Relaxed point defects in Hf2N2Se (P-3m1)

Each is one defect in a periodic cell, named by the atoms that it adds and removes. Nearby atoms may have rearranged, and its site needn't be the most stable one. Unless it was free, the lattice is the bulk crystal's, which may come from another functional.

One N vacancy (Hf24N23Se12, charge +3), loosely relaxed in r2SCAN:
59
Lattice="7.2214 0 -6.6308 -3.6107 6.2539 -6.6308 3.6107 6.2539 6.6308" pbc="T T T"
N 5.439 5.143 -9.081
N 1.712 5.201 -9.064
Hf 3.578 4.176 -8.652
Hf 5.611 7.145 -8.548
Hf 1.573 7.202 -8.544
Se 5.332 9.315 -6.854
Se 3.6 6.353 -6.833
Se 1.814 3.161 -6.632
Se 5.4 3.165 -6.622
Se -0.09 6.259 -6.577
Se 7.196 12.479 -6.622
Hf 7.223 2.088 -4.884
Hf 3.632 2.127 -4.575
Hf -1.85 5.209 -4.581
Hf 1.798 5.209 -4.61
Hf 5.467 5.198 -4.553
Hf -0.038 8.304 -4.553
Hf 3.613 8.341 -4.62
Hf 7.232 8.337 -4.607
Hf 5.404 11.523 -4.549
N -0.008 4.178 -4.202
N 3.653 4.214 -4.192
N 1.815 7.293 -4.23
N 5.418 7.309 -4.23
N 3.606 10.421 -4.229
N 7.155 10.438 -4.195
N 5.567 1.162 -3.993
N 7.246 3.994 -4.003
N -1.978 7.369 -4
N 0 2.088 -2.469
N 1.821 5.197 -2.465
N 3.61 8.342 -2.474
N 7.227 8.363 -2.463
N 1.781 11.461 -2.466
N 3.536 2.1 -2.447
N 5.447 5.302 -2.436
N 9.072 5.273 -2.447
N 0.059 8.267 -2.437
Hf 1.759 1.032 -2.055
Hf 0.03 4.137 -2.056
Hf 9.039 7.344 -2.053
Hf 3.631 4.196 -2.023
Hf 1.86 7.266 -2.035
Hf 5.414 7.361 -2.032
Hf 0.008 10.391 -2.025
Hf 3.553 10.394 -2.035
Hf 7.255 4.418 -1.919
Se 5.512 3.088 -0.205
Se 1.847 3.128 0.009
Se 0.038 6.187 0.05
Se 3.632 6.232 0.002
Se 1.766 9.379 0.002
Se 7.272 6.327 0.054
Hf 5.416 5.227 2.021
Hf 3.611 8.342 1.991
Hf 1.832 5.179 2.054
N 3.629 4.111 2.439
N 1.805 7.287 2.429
N 5.427 7.302 2.429

One N vacancy (Hf24N23Se12, charge -3), loosely relaxed in r2SCAN:
59
Lattice="7.2214 0 -6.6308 -3.6107 6.2539 -6.6308 3.6107 6.2539 6.6308" pbc="T T T"
Se 3.599 6.254 -13.242
N 1.728 5.199 -9.07
N 5.468 5.19 -9.065
Hf 3.606 4.26 -8.694
Hf 1.86 7.328 -8.709
Hf 5.368 7.285 -8.705
Se 3.61 6.298 -6.695
Se 1.844 9.362 -6.684
Se 5.376 9.359 -6.695
Se 1.805 3.148 -6.624
Se 5.423 3.141 -6.592
Se 7.227 6.243 -6.616
Se -0.009 6.262 -6.62
Hf 3.628 2.099 -4.562
Hf -1.842 5.25 -4.566
Hf 1.797 5.216 -4.591
Hf 5.439 5.156 -4.562
Hf 0.011 8.341 -4.578
Hf 3.617 8.324 -4.591
Hf 7.218 8.33 -4.587
Hf 5.416 11.47 -4.562
Hf 7.169 2.062 -4.504
N 5.361 1 -4.237
N -0.013 4.186 -4.19
N 3.578 4.213 -4.196
N 7.299 4.179 -4.181
N -1.776 7.349 -4.191
N 1.829 7.287 -4.192
N 5.424 7.273 -4.198
N 3.594 10.416 -4.198
N 7.227 10.385 -4.205
N 3.633 8.318 -2.45
N 3.573 2.035 -2.438
N -0.015 2.112 -2.443
N 1.839 5.215 -2.437
N 9.016 5.243 -2.437
N 5.426 5.264 -2.433
N 0.006 8.303 -2.444
N 7.234 8.38 -2.435
N 1.78 11.463 -2.445
Hf 3.672 4.129 -2.058
Hf 7.197 4.147 -2.071
Hf 1.788 1.038 -2.038
Hf 0.035 4.185 -2.03
Hf 1.816 7.294 -2.035
Hf 5.447 7.315 -2.036
Hf 9.028 7.315 -2.028
Hf -0.023 10.403 -2.035
Hf 3.58 10.415 -2.044
Se 1.812 3.12 -0.01
Se 3.624 6.255 0.011
Se 7.211 6.258 -0.001
Se 1.793 9.38 -0.02
Hf 5.406 5.215 2.039
Hf 3.606 8.353 2.042
Hf 1.825 5.223 2.056
N 3.614 4.159 2.439
N 1.802 7.328 2.449
N 5.41 7.303 2.447

One N vacancy (Hf24N23Se12, charge -1), loosely relaxed in r2SCAN:
59
Lattice="7.2214 0 -6.6308 -3.6107 6.2539 -6.6308 3.6107 6.2539 6.6308" pbc="T T T"
N 1.765 5.215 -9.076
N 5.403 5.195 -9.078
Hf 3.583 4.186 -8.66
Hf 1.787 7.363 -8.676
Hf 5.472 7.272 -8.637
Se 3.604 6.305 -6.721
Se 1.844 9.364 -6.692
Se 5.377 9.356 -6.708
Se 1.807 3.144 -6.626
Se 5.418 3.138 -6.599
Se -0.022 6.266 -6.605
Hf 3.665 2.107 -4.563
Hf 7.166 2.13 -4.615
Hf -1.834 5.224 -4.588
Hf 1.786 5.215 -4.593
Hf 5.442 5.165 -4.566
Hf -0.026 8.327 -4.595
Hf 3.603 8.328 -4.604
Hf 7.216 8.334 -4.599
Hf 5.395 11.453 -4.594
N 5.492 0.975 -4.164
N -0.022 4.186 -4.184
N 3.583 4.22 -4.202
N 7.313 4.191 -4.182
N 1.801 7.296 -4.191
N 5.412 7.294 -4.198
N 3.591 10.402 -4.194
N 7.2 10.421 -4.19
N -1.891 7.323 -4.118
N 0.006 8.312 -2.453
N 3.603 8.337 -2.453
N 1.803 11.458 -2.452
N 3.572 2.043 -2.437
N -0.014 2.117 -2.446
N 1.828 5.202 -2.44
N 9.027 5.229 -2.438
N 5.45 5.28 -2.433
N 7.227 8.357 -2.444
Hf 3.681 4.143 -2.06
Hf 7.184 4.133 -2.072
Hf 1.777 1.036 -2.043
Hf 0.013 4.182 -2.034
Hf 1.815 7.277 -2.028
Hf 5.425 7.322 -2.03
Hf 9.037 7.297 -2.034
Hf -0.007 10.42 -2.031
Hf 3.596 10.422 -2.031
Se 1.816 3.119 0.001
Se 0.01 6.236 0.01
Se 3.629 6.252 0.006
Se 7.236 6.269 0.024
Se 1.788 9.381 -0.009
Hf 5.413 5.222 2.032
Hf 3.614 8.342 2.038
Hf 1.85 5.226 2.057
N 3.645 4.123 2.444
N 1.796 7.329 2.444
N 5.438 7.318 2.44
Se 3.605 6.253 6.622

One N vacancy (Hf24N23Se12, charge -2, atomic moments summing to 0.6 μB), loosely relaxed in r2SCAN:
59
Lattice="7.2214 0 -6.6308 -3.6107 6.2539 -6.6308 3.6107 6.2539 6.6308" pbc="T T T"
N 1.74 5.2 -9.078
N 5.442 5.192 -9.076
Hf 3.596 4.231 -8.674
Hf 1.841 7.34 -8.69
Hf 5.391 7.281 -8.669
Se 3.605 6.294 -6.688
Se 1.85 9.36 -6.69
Se 5.371 9.357 -6.693
Se 1.803 3.145 -6.627
Se 5.43 3.137 -6.593
Se 7.224 6.245 -6.622
Se -0.013 6.26 -6.607
Hf 3.661 2.098 -4.558
Hf 7.166 2.112 -4.564
Hf -1.83 5.229 -4.582
Hf 1.798 5.214 -4.594
Hf 5.438 5.163 -4.564
Hf -0.02 8.332 -4.584
Hf 3.606 8.319 -4.597
Hf 7.217 8.339 -4.593
Hf 5.392 11.454 -4.586
N 5.438 0.978 -4.201
N -0.012 4.185 -4.187
N 3.583 4.213 -4.197
N 7.311 4.192 -4.183
N -1.849 7.334 -4.156
N 1.806 7.295 -4.188
N 5.423 7.287 -4.195
N 3.583 10.404 -4.195
N 7.212 10.422 -4.195
N 3.616 8.323 -2.452
N 1.786 11.455 -2.451
N 3.582 2.029 -2.435
N -0.009 2.114 -2.446
N 1.839 5.207 -2.439
N 9.024 5.241 -2.439
N 5.437 5.275 -2.433
N -0.008 8.299 -2.447
N 7.232 8.379 -2.441
Hf 3.682 4.129 -2.059
Hf 7.189 4.149 -2.072
Hf 1.786 1.033 -2.041
Hf 0.029 4.184 -2.032
Hf 1.811 7.286 -2.032
Hf 5.439 7.322 -2.032
Hf 9.034 7.311 -2.033
Hf -0.022 10.407 -2.034
Hf 3.583 10.416 -2.036
Se 1.813 3.117 -0.007
Se 3.627 6.258 0.009
Se 7.227 6.271 0.011
Se 10.824 6.257 -0.004
Se 1.79 9.378 -0.013
Hf 5.406 5.22 2.034
Hf 3.616 8.347 2.039
Hf 1.842 5.232 2.056
N 3.626 4.137 2.44
N 1.8 7.336 2.446
N 5.431 7.309 2.443

One Hf vacancy (Hf23N24Se12, charge -4), loosely relaxed in r2SCAN:
59
Lattice="7.2214 0 -6.6308 -3.6107 6.2539 -6.6308 3.6107 6.2539 6.6308" pbc="T T T"
N 1.864 5.152 -9.069
N 5.398 5.199 -9.068
N 3.613 8.342 -8.969
Hf 1.845 7.297 -8.785
Hf 5.399 7.335 -8.779
Hf 3.647 4.123 -8.645
Se 5.377 3.125 -6.681
Se 0.044 6.241 -6.68
Se 3.594 6.238 -6.593
Se 1.799 9.403 -6.587
Se 5.441 9.379 -6.589
Hf 3.618 2.056 -4.597
Hf -1.781 5.233 -4.596
Hf 1.793 5.226 -4.595
Hf 5.391 5.201 -4.606
Hf 3.613 8.34 -4.629
Hf 7.217 8.324 -4.593
Hf 0.008 8.365 -4.602
Hf 5.438 11.451 -4.603
N 5.213 0.897 -4.184
N 0.006 4.153 -4.174
N 3.548 4.157 -4.179
N 7.199 4.433 -4.179
N -1.563 7.187 -4.177
N 1.815 7.311 -4.183
N 5.399 7.29 -4.185
N 3.625 10.408 -4.183
N 7.26 10.376 -4.177
N 1.765 5.25 -2.451
N 3.611 8.342 -2.455
N 7.202 8.286 -2.452
N 1.863 11.481 -2.451
N 0.001 2.086 -2.442
N 3.604 2.106 -2.436
N 5.328 5.192 -2.438
N 9.05 5.21 -2.434
N 0.034 8.425 -2.437
Hf 7.201 4.138 -2.15
Hf 1.815 1.057 -1.987
Hf -0.021 4.169 -1.99
Hf 3.549 4.16 -2.015
Hf 1.787 7.328 -2.034
Hf 5.395 7.26 -2.037
Hf 9.034 7.283 -1.991
Hf 3.65 10.426 -2.034
Hf 0.023 10.48 -2.012
Se 7.19 6.232 -0.052
Se -0.007 6.299 -0.053
Se 1.823 3.16 -0.044
Se 3.598 6.285 -0.002
Se 1.836 9.378 -0.006
Se 5.397 9.352 -0.005
Se 0.021 12.482 -0.045
Hf 1.781 5.221 2.035
Hf 5.437 5.219 2.038
Hf 3.612 8.339 2.045
N 3.636 4.229 2.453
N 1.813 7.313 2.457
N 5.399 7.3 2.458

One interstitial N atom (Hf24N25Se12, charge +1), loosely relaxed in r2SCAN:
61
Lattice="7.2214 0 -6.6308 -3.6107 6.2539 -6.6308 3.6107 6.2539 6.6308" pbc="T T T"
N 1.76 5.143 -9.102
N 5.484 5.147 -9.08
N 3.694 7.633 -8.889
Hf 3.611 4.198 -8.679
Hf 5.672 7.148 -8.565
Hf 1.615 7.2 -8.643
Se 5.391 9.371 -6.734
Se 7.228 0.016 -6.615
Se 5.447 3.143 -6.612
Se 1.822 3.151 -6.636
Se 3.636 6.229 -6.613
Se -0.029 6.25 -6.629
Hf 7.197 2.074 -4.717
Hf 3.599 2.099 -4.606
Hf -1.784 5.221 -4.605
Hf 1.841 5.207 -4.61
Hf 5.445 5.232 -4.592
Hf 0.012 8.34 -4.589
Hf 3.619 8.338 -4.635
Hf 7.248 8.377 -4.617
Hf 5.41 11.469 -4.613
N 5.385 1.033 -4.193
N 0.036 4.176 -4.205
N 3.666 4.18 -4.181
N 1.831 7.279 -4.205
N 5.451 7.34 -4.215
N 3.598 10.417 -4.222
N 7.235 10.467 -4.198
N 7.255 4.134 -4.124
N -1.825 7.331 -4.127
N 0.011 2.095 -2.474
N 3.517 2.104 -2.466
N 1.848 5.196 -2.455
N 5.412 5.314 -2.451
N 3.626 8.345 -2.476
N 7.241 8.393 -2.463
N 1.798 11.46 -2.46
N 9.089 5.299 -2.449
N 0.102 8.329 -2.447
N 6.664 2.508 -2.258
Hf 1.772 1.032 -2.049
Hf 0.058 4.136 -2.043
Hf 3.639 4.175 -2.039
Hf 1.877 7.279 -2.04
Hf 5.428 7.369 -2.04
Hf 9.049 7.362 -2.048
Hf 0.014 10.418 -2.029
Hf 3.583 10.402 -2.047
Hf 7.24 4.464 -1.937
Se 1.802 3.111 0.023
Se 5.385 3.136 0.018
Se 0.07 6.221 0.026
Se 3.627 6.253 0.001
Se 7.234 6.327 0
Se 1.81 9.397 -0.001
Hf 1.834 5.215 2.041
Hf 5.408 5.208 2.019
Hf 3.622 8.347 1.987
N 1.81 7.32 2.428
N 5.404 7.281 2.424
N 3.609 4.154 2.457

One interstitial N atom (Hf24N25Se12, charge +3), loosely relaxed in r2SCAN:
61
Lattice="7.2214 0 -6.6308 -3.6107 6.2539 -6.6308 3.6107 6.2539 6.6308" pbc="T T T"
N 1.718 5.219 -9.034
N 5.396 5.204 -9.015
N 3.612 8.367 -9.012
Hf 1.796 7.306 -8.663
Hf 3.567 4.182 -8.613
Hf 5.411 7.298 -8.583
Se 5.448 3.136 -6.627
Se 1.743 3.225 -6.638
Se -0.11 6.292 -6.599
Se 3.535 6.262 -6.62
Se -3.441 6.381 -6.575
Se 1.791 9.346 -6.624
Se 5.469 9.45 -6.617
Hf 3.672 2.094 -4.706
Hf 5.46 5.217 -4.584
Hf 3.594 8.295 -4.59
Hf 7.196 8.372 -4.59
Hf 7.222 2.118 -4.471
Hf -1.829 5.197 -4.475
Hf 1.857 5.174 -4.51
Hf 0.019 8.321 -4.47
Hf 5.348 11.44 -4.508
N 5.448 1.03 -4.172
N -0.006 4.196 -4.174
N 3.671 4.157 -4.186
N 5.419 7.293 -4.181
N 3.566 10.37 -4.188
N 7.278 4.199 -4.13
N 1.796 7.243 -4.134
N -1.805 7.296 -4.107
N 7.173 10.458 -4.14
N 0.024 2.089 -2.516
N 3.603 2.06 -2.512
N 1.789 11.486 -2.514
Hf 1.803 1.041 -2.42
N 1.836 5.139 -2.404
N 5.45 5.218 -2.426
N 9.088 5.281 -2.395
N 0.014 8.326 -2.379
N 3.6 8.302 -2.432
N 7.2 8.368 -2.431
Hf 9.022 7.364 -2.053
Hf 3.551 10.382 -2.052
Hf 3.664 4.138 -2.049
Hf -0.01 4.154 -2.036
Hf 7.253 4.204 -1.974
Hf 1.816 7.255 -1.977
Hf 5.417 7.295 -2.034
Hf 0.019 10.42 -2.032
N 1.832 1.057 -0.278
Se 1.812 3.016 0.028
Se 0.041 6.176 0.016
Se 3.566 6.162 -0.005
Se 7.346 6.272 -0.002
Se 1.783 9.409 0.005
Hf 5.397 5.156 1.922
Hf 3.574 8.385 1.921
Hf 1.824 5.277 2.123
N 5.417 7.297 2.173
N 1.786 7.355 2.443
N 3.598 4.145 2.46

One interstitial Se atom (Hf24N24Se13, charge -2), relaxed in r2SCAN:
61
Lattice="7.2214 0 -6.6308 -3.6107 6.2539 -6.6308 3.6107 6.2539 6.6308" pbc="T T T"
N 1.797 5.168 -9.068
N 5.396 5.119 -9.04
N 3.613 8.251 -8.993
Hf 3.592 4.131 -8.629
Hf 5.404 7.235 -8.599
Hf 1.753 7.287 -8.637
Se 1.876 3.095 -6.64
Se 5.508 3.078 -6.591
Se 0.082 6.052 -6.64
Se 3.614 6.218 -6.628
Se 7.145 6.391 -6.612
Se 5.345 9.349 -6.616
Se 7.115 12.275 -6.634
Hf 1.821 5.207 -4.656
Hf 3.649 2.067 -4.578
Hf -1.832 5.139 -4.568
Hf 5.473 5.155 -4.619
Hf 3.633 8.311 -4.626
Hf 7.213 8.323 -4.588
Hf 5.382 11.4 -4.594
Hf 7.119 2.035 -4.463
Hf -0.004 8.252 -4.522
N 3.613 4.191 -4.263
N 5.389 0.932 -4.156
N 0.007 4.145 -4.215
N 7.322 4.156 -4.203
N 1.829 7.324 -4.216
N 5.429 7.274 -4.188
N 3.588 10.374 -4.208
N 7.197 10.381 -4.158
N -1.828 7.15 -4.052
N 1.831 5.293 -2.572
N 5.448 5.257 -2.469
N 3.639 8.316 -2.466
N 1.819 11.337 -2.477
N 3.515 2.033 -2.422
N 0.026 2.116 -2.413
N 8.993 5.179 -2.377
N -0.004 8.298 -2.41
N 7.248 8.322 -2.417
Hf 1.756 0.912 -2.16
Hf 3.718 4.154 -2.161
Hf 0.007 4.19 -2.103
Hf 1.836 7.304 -2.057
Hf 7.187 4.121 -2.046
Hf 5.454 7.297 -2.031
Hf 9.071 7.286 -1.994
Hf -0.01 10.394 -2.034
Hf 3.623 10.374 -2.037
Se 1.9 4.163 -0.263
Se 5.329 3.109 -0.033
Se 7.224 6.22 0.002
Se 3.724 6.423 0.009
Se 1.808 9.348 0.003
Se 1.713 2.03 0.269
Hf 5.376 5.157 2
Hf 3.625 8.303 2.039
Hf 1.86 5.278 2.166
N 3.589 4.072 2.418
N 5.453 7.264 2.384
N 1.796 7.36 2.483

One interstitial Hf atom (Hf25N24Se12, charge +4), loosely relaxed in r2SCAN:
61
Lattice="7.2214 0 -6.6308 -3.6107 6.2539 -6.6308 3.6107 6.2539 6.6308" pbc="T T T"
Hf 3.609 6.244 -10.35
N 5.331 5.243 -9.172
N 1.885 5.271 -9.161
N 3.62 8.251 -9.173
Hf 3.59 4.034 -8.504
Hf 5.545 7.342 -8.519
Hf 1.709 7.382 -8.504
Se 5.398 9.366 -6.651
Se 5.414 3.15 -6.648
Se 0.028 6.248 -6.639
Se -3.605 6.258 -6.618
Se 3.616 6.256 -6.62
Hf 7.236 2.44 -4.884
Hf -1.496 5.017 -4.891
Hf 5.095 11.297 -4.907
Hf 3.641 2.07 -4.583
Hf 1.887 5.196 -4.6
Hf 5.394 5.286 -4.601
Hf -0.022 8.328 -4.587
Hf 3.563 8.283 -4.599
Hf 7.224 8.365 -4.588
N 5.469 1.023 -4.239
N 0.109 4.105 -4.193
N 3.655 4.156 -4.181
N 7.224 4.291 -4.195
N -1.838 7.26 -4.224
N 1.781 7.266 -4.179
N 5.411 7.336 -4.183
N 3.51 10.365 -4.194
N 7.205 10.47 -4.241
N 0.001 2.089 -2.437
N 3.606 2.087 -2.442
N 1.814 5.192 -2.445
N 5.428 5.228 -2.444
N 9.024 5.207 -2.437
N 0.014 8.348 -2.444
N 3.596 8.344 -2.447
N 7.226 8.328 -2.446
N 1.815 11.468 -2.438
Hf 1.791 1.04 -2.038
Hf 7.218 4.146 -2.05
Hf -0.016 4.183 -2.048
Hf 3.627 4.188 -2.029
Hf 1.817 7.274 -2.034
Hf 5.394 7.299 -2.033
Hf 9.041 7.28 -2.041
Hf 0.011 10.441 -2.039
Hf 3.64 10.432 -2.048
Se 1.849 3.15 -0.003
Se 5.427 3.141 -0.019
Se 0.008 6.242 -0.025
Se 3.612 6.252 0.009
Se 7.178 6.277 -0.011
Se 1.813 9.34 -0.011
Se 5.404 9.38 -0.021
Hf 5.354 5.215 2.029
Hf 1.842 5.268 2.022
Hf 3.647 8.279 2.023
N 3.597 4.165 2.455
N 1.811 7.313 2.45
N 5.436 7.288 2.453

One interstitial Hf atom (Hf25N24Se12, charge +3, atomic moments summing to 0.8 μB), loosely relaxed in r2SCAN:
61
Lattice="7.2214 0 -6.6308 -3.6107 6.2539 -6.6308 3.6107 6.2539 6.6308" pbc="T T T"
Hf 3.607 6.246 -10.126
N 3.61 8.266 -9.152
N 5.344 5.227 -9.134
N 1.875 5.258 -9.108
Hf 3.596 3.977 -8.483
Hf 1.653 7.405 -8.493
Hf 5.567 7.361 -8.516
Se 5.414 3.138 -6.65
Se 0.019 6.251 -6.654
Se 5.405 9.366 -6.661
Se 3.618 6.256 -6.62
Hf 7.239 2.373 -4.859
Hf -1.566 5.056 -4.861
Hf 5.2 11.358 -4.853
Hf 3.638 2.067 -4.599
Hf 1.87 5.209 -4.613
Hf 5.397 5.271 -4.611
Hf -0.027 8.325 -4.599
Hf 3.582 8.303 -4.608
Hf 7.23 8.369 -4.6
N 5.458 1.037 -4.211
N 0.088 4.134 -4.206
N 3.64 4.156 -4.196
N 7.228 4.263 -4.211
N -1.835 7.26 -4.229
N 1.79 7.282 -4.195
N 5.416 7.325 -4.193
N 3.552 10.388 -4.202
N 7.225 10.46 -4.206
N -0.011 2.097 -2.452
N 3.563 2.099 -2.45
N 1.81 5.21 -2.462
N 5.422 5.213 -2.462
N 9.028 5.196 -2.457
N 3.609 8.344 -2.46
N 0.036 8.359 -2.455
N 1.82 11.47 -2.453
N 7.222 8.29 -2.448
Hf 7.217 4.14 -2.058
Hf -0.023 4.188 -2.059
Hf 0.021 10.443 -2.05
Hf 3.648 10.436 -2.062
Hf 1.771 1.042 -2.046
Hf 3.607 4.195 -2.045
Hf 1.83 7.289 -2.046
Hf 5.396 7.278 -2.039
Hf 9.041 7.261 -2.049
Se 5.421 3.141 -0.029
Se 1.835 3.152 -0.013
Se 0.014 6.248 -0.027
Se 3.613 6.254 -0.01
Se 7.19 6.258 -0.021
Se 1.812 9.35 -0.012
Se 5.403 9.368 -0.022
Hf 5.381 5.213 2.02
Hf 1.84 5.251 2.01
Hf 3.635 8.298 2.018
N 3.609 4.167 2.438
N 1.812 7.304 2.438
N 5.421 7.287 2.44
Se 3.613 6.257 6.619

N in place of one Hf atom (Hf23N25Se12, charge -1), loosely relaxed in r2SCAN:
60
Lattice="7.2214 0 -6.6308 -3.6107 6.2539 -6.6308 3.6107 6.2539 6.6308" pbc="T T T"
N 3.602 8.482 -9.252
N 1.839 5.152 -9.081
N 5.427 5.173 -9.079
Hf 1.744 7.253 -8.774
Hf 5.471 7.261 -8.789
Hf 3.643 4.128 -8.652
Se 5.372 3.135 -6.674
Se 0.025 6.247 -6.706
Se 3.611 6.304 -6.72
Se 5.404 9.347 -6.671
Se 7.224 6.207 -6.575
Hf 3.598 2.08 -4.6
Hf -1.787 5.195 -4.617
Hf 1.78 5.228 -4.612
Hf 5.364 5.187 -4.631
Hf 0.004 8.333 -4.62
Hf 3.617 8.331 -4.631
Hf 7.239 8.311 -4.612
Hf 5.432 11.457 -4.602
N 5.19 0.914 -4.161
N 0.016 4.146 -4.194
N 3.589 4.223 -4.203
N -1.572 7.165 -4.17
N 1.822 7.304 -4.209
N 5.403 7.257 -4.214
N 3.624 10.402 -4.208
N 7.243 10.371 -4.197
N 7.234 2.655 -3.951
N 7.201 3.99 -4.001
N -0.006 2.078 -2.463
N 3.569 2.138 -2.453
N 1.772 5.242 -2.462
N 5.425 5.201 -2.476
N 8.973 5.189 -2.479
N 3.625 8.332 -2.476
N 7.222 8.288 -2.475
N 1.835 11.458 -2.46
N 0.04 8.376 -2.437
Hf 5.416 7.29 -2.053
Hf 1.789 1.047 -1.996
Hf -0.002 4.141 -2.007
Hf 3.568 4.183 -2.008
Hf 1.819 7.313 -2.047
Hf 9.045 7.292 -2.006
Hf 3.632 10.411 -2.041
Hf 0.008 10.455 -2.008
Hf 7.204 4.299 -1.809
Se 5.429 3.118 -0.03
Se 1.844 3.161 -0.034
Se 3.627 6.259 -0.025
Se 7.192 6.286 -0.021
Se 1.815 9.352 -0.016
Se 5.399 9.371 -0.019
Hf 1.85 5.189 2.006
Hf 5.443 5.221 2.047
Hf 3.619 8.331 2.02
N 3.62 4.214 2.444
N 1.832 7.255 2.437
N 5.401 7.288 2.449
Se 3.598 6.208 6.563

N in place of one Hf atom (Hf23N25Se12, charge -3), loosely relaxed in r2SCAN:
60
Lattice="7.2214 0 -6.6308 -3.6107 6.2539 -6.6308 3.6107 6.2539 6.6308" pbc="T T T"
N 3.615 8.428 -9.227
N 1.856 5.103 -9.083
N 5.433 5.203 -9.097
Hf 1.78 7.245 -8.805
Hf 5.438 7.317 -8.85
Hf 3.666 4.123 -8.663
Se 5.386 3.129 -6.687
Se 0.057 6.232 -6.714
Se 3.625 6.297 -6.729
Se 5.419 9.351 -6.654
Se 7.232 6.218 -6.598
Hf 3.647 2.063 -4.603
Hf -1.772 5.208 -4.627
Hf 1.791 5.215 -4.616
Hf 5.415 5.151 -4.575
Hf 0.029 8.346 -4.637
Hf 3.628 8.311 -4.642
Hf 7.247 8.287 -4.601
Hf 5.438 11.387 -4.622
N 5.149 0.795 -4.182
N 0.017 4.138 -4.198
N 3.57 4.206 -4.206
N -1.55 7.182 -4.221
N 1.832 7.292 -4.215
N 5.414 7.258 -4.213
N 3.615 10.372 -4.21
N 7.281 10.351 -4.199
N 7.284 4.116 -4.147
N 6.527 3.034 -3.59
N 0.012 2.078 -2.458
N 3.603 2.109 -2.462
N 1.772 5.238 -2.466
N 3.615 8.322 -2.475
N 7.231 8.285 -2.466
N 0.046 8.38 -2.451
N 1.864 11.47 -2.465
N 9.067 5.201 -2.417
N 5.35 5.265 -2.437
Hf 1.816 1.052 -2.004
Hf -0.001 4.153 -2.009
Hf 3.586 4.171 -2.029
Hf 7.201 4.228 -1.953
Hf 1.812 7.304 -2.048
Hf 5.413 7.293 -2.041
Hf 9.059 7.283 -1.997
Hf 3.645 10.399 -2.048
Hf 0.037 10.462 -2
Se 1.86 3.143 -0.07
Se 5.432 3.127 -0.023
Se 3.609 6.26 -0.005
Se 7.193 6.254 -0.045
Se 1.834 9.35 -0.024
Se 5.41 9.362 -0.011
Se 0.032 12.472 -0.041
Hf 5.45 5.215 2.035
Hf 3.625 8.318 2.029
Hf 1.812 5.153 2.07
N 5.418 7.295 2.442
N 3.645 4.206 2.451
N 1.832 7.271 2.457

N in place of one Hf atom (Hf23N25Se12, charge -5), loosely relaxed in r2SCAN:
60
Lattice="7.2214 0 -6.6308 -3.6107 6.2539 -6.6308 3.6107 6.2539 6.6308" pbc="T T T"
N 3.632 8.334 -9.193
N 1.874 5.023 -9.069
N 5.424 5.203 -9.085
Hf 5.389 7.34 -8.853
Hf 1.751 7.274 -8.781
Hf 3.679 4.102 -8.662
Se 0.06 6.209 -6.707
Se 5.426 9.356 -6.651
Se 5.405 3.118 -6.65
Se 3.602 6.227 -6.628
Se 1.832 9.374 -6.596
Hf 3.628 2.027 -4.559
Hf -1.759 5.208 -4.616
Hf 1.821 5.196 -4.591
Hf 5.413 5.193 -4.575
Hf 3.609 8.297 -4.644
Hf 7.244 8.287 -4.599
Hf 0.041 8.356 -4.627
Hf 5.436 11.316 -4.601
N 5.027 0.669 -4.173
N 3.566 4.136 -4.168
N 0.031 4.158 -4.177
N 7.292 4.71 -4.171
N -1.518 7.161 -4.224
N 1.818 7.271 -4.197
N 5.405 7.312 -4.21
N 3.614 10.34 -4.199
N 7.315 10.328 -4.192
N 6.054 2.741 -3.041
N 3.593 8.308 -2.459
N 7.23 8.272 -2.459
N 0.039 8.4 -2.465
N 1.884 11.459 -2.456
N 0.015 2.109 -2.432
N 3.498 2.054 -2.415
N 1.807 5.217 -2.447
N 5.291 5.296 -2.433
N 9.15 5.265 -2.436
Hf 7.162 4.235 -2.151
Hf 1.777 1.025 -1.982
Hf 3.609 4.112 -2.023
Hf 0.007 4.18 -1.984
Hf 1.784 7.294 -2.044
Hf 5.4 7.299 -2.04
Hf 9.064 7.295 -1.984
Hf 3.654 10.384 -2.039
Hf 0.047 10.465 -2.026
Se 7.19 6.214 -0.102
Se 0.003 6.318 -0.105
Se 1.841 3.174 -0.009
Se 3.622 6.283 0.006
Se 5.424 9.338 0.015
Se 1.852 9.364 -0.023
Se 0.033 12.465 -0.008
Hf 5.469 5.199 2.036
Hf 1.89 5.291 2.031
Hf 3.647 8.349 2.038
N 3.693 4.202 2.45
N 1.861 7.358 2.45
N 5.385 7.273 2.451

N in place of one Hf atom (Hf23N25Se12, charge -2, atomic moments summing to 0.7 μB), loosely relaxed in r2SCAN:
60
Lattice="7.2214 0 -6.6308 -3.6107 6.2539 -6.6308 3.6107 6.2539 6.6308" pbc="T T T"
N 3.549 8.483 -9.273
N 1.844 5.098 -9.073
N 5.428 5.21 -9.095
Hf 1.74 7.222 -8.772
Hf 5.437 7.32 -8.843
Hf 3.659 4.124 -8.66
Se 5.38 3.135 -6.689
Se 0.039 6.234 -6.702
Se 3.62 6.307 -6.744
Se 5.413 9.338 -6.679
Se 7.236 6.216 -6.593
Hf 3.64 2.071 -4.59
Hf 5.414 5.145 -4.599
Hf -1.783 5.212 -4.625
Hf 1.79 5.22 -4.614
Hf 0.009 8.341 -4.633
Hf 3.622 8.302 -4.635
Hf 7.253 8.288 -4.603
Hf 5.43 11.394 -4.609
N 5.143 0.804 -4.155
N 0.013 4.149 -4.197
N 3.581 4.22 -4.198
N -1.594 7.197 -4.211
N 5.414 7.241 -4.216
N 1.819 7.296 -4.213
N 3.616 10.364 -4.206
N 7.27 10.351 -4.199
N 7.312 4.085 -4.122
N 6.601 2.976 -3.734
N 0.016 2.088 -2.457
N 1.779 5.235 -2.464
N 5.428 5.212 -2.454
N 3.622 8.308 -2.474
N 7.226 8.281 -2.468
N 1.858 11.465 -2.459
N 3.593 2.124 -2.448
N 9.045 5.221 -2.435
N 0.038 8.374 -2.45
Hf 1.807 1.051 -1.997
Hf -0.001 4.161 -2.01
Hf 3.588 4.177 -2.015
Hf 1.811 7.3 -2.045
Hf 5.421 7.277 -2.048
Hf 9.064 7.301 -1.996
Hf 3.638 10.386 -2.039
Hf 0.035 10.459 -1.998
Hf 7.241 4.272 -1.888
Se 1.862 3.155 -0.055
Se 5.442 3.127 -0.027
Se 3.631 6.255 -0.016
Se 7.204 6.256 -0.036
Se 1.827 9.343 -0.028
Se 5.413 9.356 -0.008
Se 0.015 12.465 -0.047
Hf 1.855 5.166 2.045
Hf 5.457 5.216 2.044
Hf 3.631 8.33 2.029
N 1.842 7.271 2.45
N 5.421 7.294 2.449
N 3.648 4.205 2.452
